Relaxed point defects in ScPt9Ti3Ni3 (C2/m)

Each is one defect in a periodic cell, named by the atoms that it adds and removes. Nearby atoms may have rearranged, and its site needn't be the most stable one. Unless it was free, the lattice is the bulk crystal's, which may come from another functional.

One Ni vacancy (Ni8Pt27Sc3Ti9, net moment 1.1 μB), relaxed in r2SCAN:
47
Lattice="-9.4156 0 -0.0606 4.7078 -8.2444 0.0303 -4.6506 2.7481 8.8959" pbc="T T T"
Sc -4.706 -8.239 -0.019
Pt -2.354 -6.87 -0.015
Pt 2.354 -6.87 0.015
Pt -4.711 -5.496 -0.017
Pt -7.061 -4.122 -0.043
Sc -4.708 -2.748 -0.03
Pt 0 -2.748 0
Pt -7.065 -1.366 -0.04
Ti -6.284 -5.497 2.227
Ni -6.354 -2.761 2.247
Ti -1.592 -2.749 2.224
Ti -6.295 0.003 2.196
Pt 0.739 -6.9 2.314
Pt -4 -6.832 2.322
Ni -1.676 -5.497 2.275
Pt -3.994 -4.157 2.312
Pt 0.74 -4.091 2.316
Pt -8.672 -1.403 2.259
Pt -3.961 -1.344 2.28
Ni -1.648 0.014 2.276
Pt -2.312 -6.868 4.441
Pt -7.046 -4.124 4.424
Pt -2.312 -4.124 4.441
Ti -4.679 -2.774 4.429
Ni -9.386 -2.72 4.406
Pt -7.033 -1.374 4.418
Pt -2.325 -1.374 4.448
Ti -9.387 0.026 4.406
Ni -4.68 -0.028 4.429
Ti 0.029 -5.496 4.463
Pt -2.339 1.375 4.455
Pt -5.359 -4.16 6.544
Pt -10.072 1.409 6.523
Ni -7.682 -5.495 6.591
Ti -3.074 -5.496 6.639
Pt -0.681 -4.093 6.613
Ti -7.771 -2.751 6.639
Ni -3.003 -2.763 6.62
Pt -10.105 -1.404 6.555
Pt -5.394 -1.345 6.576
Ni -7.712 0.013 6.588
Pt -5.391 1.343 6.58
Ti -3.059 0.001 6.672
Pt -4.648 -5.497 8.882
Sc -4.652 -2.753 8.884
Pt -7.001 -1.382 8.875
Pt -7.005 1.373 8.878
